Relaxed crystal structures

VS2 (P63/mmc), relaxed in r2SCAN:
{"group": "P6_3/mmc", "cell": {"a": 3.186, "c": 12.701}, "sites": [["V", "2c", "1/3", "2/3", 0.25], ["S", "4f", "1/3", "2/3", 0.6335]]}

NaV4S8 (Cm), relaxed in r2SCAN:
{"group": "Cm", "cell": {"a": 11.602, "b": 6.666, "c": 7.008, "beta": 90.6}, "sites": [["Na", "2a", 0, 0, 0], ["V", "2a", 0.0379, 0, 0.5053], ["V", "2a", 0.5335, 0, 0.4803], ["V", "4b", 0.2661, 0.2279, 0.5084], ["S", "2a", 0.1902, 0, 0.2868], ["S", "2a", 0.3606, 0, 0.7026], ["S", "2a", 0.695, 0, 0.305], ["S", "2a", 0.8575, 0, 0.6799], ["S", "4b", 0.1083, 0.2537, 0.7078], ["S", "4b", 0.4394, 0.2486, 0.3107]]}

AgV4S8 (Cm), relaxed in r2SCAN:
{"group": "Cm", "cell": {"a": 11.674, "b": 6.701, "c": 6.375, "beta": 90.85}, "sites": [["Ag", "2a", 0, 0, 0], ["V", "2a", 0.0428, 0, 0.5029], ["V", "2a", 0.538, 0, 0.4735], ["V", "4b", 0.2692, 0.2257, 0.5076], ["S", "2a", 0.1954, 0, 0.2627], ["S", "2a", 0.3663, 0, 0.7183], ["S", "2a", 0.7, 0, 0.2865], ["S", "2a", 0.8619, 0, 0.6913], ["S", "4b", 0.1144, 0.2552, 0.7258], ["S", "4b", 0.443, 0.2462, 0.2911]]}
